Relaxed structures from a DFT study of these cases:
- bulk wurtzite Al0.67Sc0.33N; ordered alloy with zigzag chains of the rarer cation, stress-free
- bulk fcc Pt; stress-free
- a shorted capacitor of wurtzite Al0.67Sc0.33N (0001) between Pt(110) electrodes; 8 cation planes thick, ordered alloy with zigzag chains of the rarer cation, fcc Pt strained to fit the film, abrupt single-domain model

They can include metastable forms, forms that only their symmetry keeps from distorting, and reference structures, such as a clean host or a free molecule. Many lattices were held, and may come from another functional. Learned potentials proposed many of the starting structures, and made any amorphous part.

A periodic stack of film and electrode (48 Al, 72 N, 56 Pt and 24 Sc atoms), relaxed in r2SCAN+rVV10 with its third lattice vector free:
200
Lattice="5.6364 0 0 -2.8182 14.7152 0 -1.4023 -0.0297 30.6741" pbc="T T T"
Al 2.793 8.181 0.09
Al 2.79 11.48 0.084
N 2.923 1.838 1.779
N 0.105 3.113 1.78
N 0.077 12.994 1.849
N 0.079 6.67 1.852
N 2.901 8.008 1.942
N 2.899 11.654 1.937
N 5.492 0.012 2.038
N 2.676 4.937 2.047
N -0.191 9.832 2.054
Sc 1.942 0.066 2.348
Sc 1.918 9.832 2.31
Al 4.69 1.696 2.403
Al 1.871 3.253 2.407
Sc -0.874 4.884 2.354
Al 1.85 6.586 2.492
Al -0.953 8.135 2.468
Al -0.955 11.53 2.467
Al 1.848 13.079 2.487
N 4.599 1.813 4.295
N 1.78 3.138 4.298
N -1.024 11.629 4.349
N 1.78 6.691 4.364
N -1.023 8.038 4.351
N 1.78 12.975 4.36
N 2.021 0.036 4.511
N -0.796 4.916 4.516
N 2.015 9.834 4.54
Sc -0.067 0.037 4.828
Sc 2.751 4.913 4.829
Sc -0.068 9.834 4.823
Al 2.829 1.71 4.916
Al 0.01 3.24 4.917
Al 0.003 6.596 4.943
Al 2.826 8.152 4.922
Al 2.826 11.515 4.922
Al 0.003 13.072 4.94
N 2.908 1.808 6.797
N 0.089 3.142 6.798
N 0.078 6.697 6.824
N 2.902 8.051 6.812
N 2.902 11.618 6.812
N 0.079 12.97 6.822
N -0.144 0.027 7
N 2.674 4.924 7.002
N -0.149 9.834 7.004
Sc 1.94 0.03 7.326
Sc -0.878 4.921 7.325
Sc 1.939 9.834 7.304
Al 4.683 1.703 7.399
Al 1.865 3.247 7.398
Al 1.864 6.607 7.4
Al -0.956 8.154 7.403
Al -0.955 11.515 7.403
Al 1.863 13.061 7.4
N 4.601 1.804 9.275
N 1.783 3.145 9.275
N 1.789 6.709 9.284
N -1.026 8.056 9.287
N -1.028 11.612 9.288
N 1.787 12.958 9.284
N 2.015 0.02 9.507
N -0.801 4.93 9.508
N 2.017 9.833 9.506
Sc -0.082 0.022 9.8
Sc 2.736 4.928 9.797
Sc -0.074 9.834 9.807
Al 2.827 1.712 9.88
Al 0.009 3.236 9.878
Al 0.016 6.62 9.888
Al 2.834 8.146 9.881
Al 2.833 11.521 9.882
Al 0.014 13.047 9.891
N 0.09 3.127 11.748
N 2.908 1.821 11.75
N 0.099 6.727 11.771
N 2.921 8.04 11.76
N -2.716 11.628 11.761
N 0.097 12.941 11.775
N -0.162 0.016 11.98
N 2.656 4.934 11.977
N -0.146 9.834 12.019
Sc 1.951 0.028 12.224
Sc -0.866 4.922 12.215
Sc 1.975 9.834 12.232
Al 4.673 1.71 12.366
Al 1.854 3.24 12.363
Al 1.869 6.626 12.38
Al -0.958 8.14 12.39
Al -0.959 11.526 12.393
Al 1.868 13.041 12.384
N 4.59 1.814 14.24
N 1.771 3.137 14.237
N -0.779 4.918 14.348
N 1.798 6.746 14.274
N -1.035 8.027 14.286
N -1.035 11.638 14.29
N 1.799 12.922 14.278
N 2.038 0.032 14.361
N 2.089 9.834 14.381
Sc -0.009 9.832 14.645
Sc -0.049 0.031 14.683
Sc 2.772 4.921 14.672
Al 2.812 1.698 14.833
Al -0.006 3.257 14.833
Al 0.009 6.564 14.821
Al 0.011 13.098 14.826
Al 2.833 8.186 14.885
Al -2.803 11.48 14.89
N 2.843 1.811 16.718
N 0.023 3.151 16.719
N 0.059 6.637 16.709
N -0.123 9.831 16.723
N 0.064 13.026 16.714
N -0.182 0.007 16.804
N 2.636 4.947 16.786
N 2.892 8.11 16.864
N -2.743 11.558 16.872
Al -0.854 8.193 17.222
Al -0.851 11.471 17.226
Al -0.99 1.664 17.322
Al 1.829 3.3 17.319
Al 1.833 6.555 17.284
Al 1.834 13.111 17.304
Sc 1.875 0.045 17.366
Sc -0.956 4.912 17.38
Sc 1.774 9.829 17.618
Pt 3.102 7.75 19.169
Pt -2.533 11.879 19.177
Pt 0.321 7.851 19.433
Pt 0.321 11.784 19.441
Pt 0.316 1.064 19.526
Pt 3.155 3.854 19.534
Pt 3.181 0.97 19.591
Pt 0.364 3.942 19.589
Pt -1.101 9.813 20.587
Pt 1.726 9.814 20.596
Pt -1.109 5.957 20.711
Pt 1.727 5.952 20.739
Pt -1.107 13.68 20.715
Pt 1.729 13.679 20.742
Pt 1.728 2.438 21.348
Pt -1.087 2.473 21.354
Pt -2.5 7.96 22.033
Pt -2.499 11.669 22.027
Pt 0.315 7.975 22.219
Pt 0.321 11.652 22.224
Pt 0.306 0.502 22.541
Pt 3.122 4.413 22.537
Pt 3.134 0.491 22.563
Pt 0.312 4.426 22.558
Pt -1.121 9.818 23.658
Pt 1.751 9.809 23.672
Pt -1.109 6.312 23.825
Pt 1.726 6.309 23.837
Pt -1.111 13.314 23.82
Pt 1.725 13.321 23.846
Pt -1.097 2.461 24.022
Pt 1.721 2.459 24.016
Pt -2.507 8.083 25.324
Pt 0.306 8.071 25.302
Pt -2.51 11.54 25.32
Pt 0.307 11.555 25.305
Pt 0.315 0.48 25.403
Pt 3.126 0.541 25.387
Pt 0.313 4.381 25.385
Pt 3.14 4.442 25.403
Pt 1.746 2.467 26.749
Pt -1.071 2.452 26.754
Pt -1.053 6.221 26.805
Pt 1.698 6.215 26.811
Pt 1.664 9.81 26.842
Pt -1.059 13.411 26.791
Pt 1.698 13.415 26.809
Pt -1.042 9.811 26.853
Pt 3.185 0.743 28.134
Pt 0.375 4.171 28.142
Pt 0.387 0.495 28.196
Pt 3.205 4.413 28.197
Pt -2.504 8.025 28.171
Pt -2.503 11.601 28.165
Pt 0.31 7.959 28.308
Pt 0.303 11.672 28.293
N 3.241 1.672 30.02
N 0.424 3.224 30.019
N 0.339 6.785 30.04
N 0.336 12.818 30.039
N -2.487 7.987 30.189
N -2.49 11.62 30.183
N 0.631 0.034 30.27
N -2.187 4.86 30.271
Sc 1.373 5.015 30.534
Sc -1.454 9.804 30.498
Sc 1.371 14.591 30.523
Al 1.449 1.719 30.556
Al -1.369 3.175 30.555
Al -1.402 6.541 30.631
N 0.583 9.799 30.599
Al -1.405 13.066 30.629
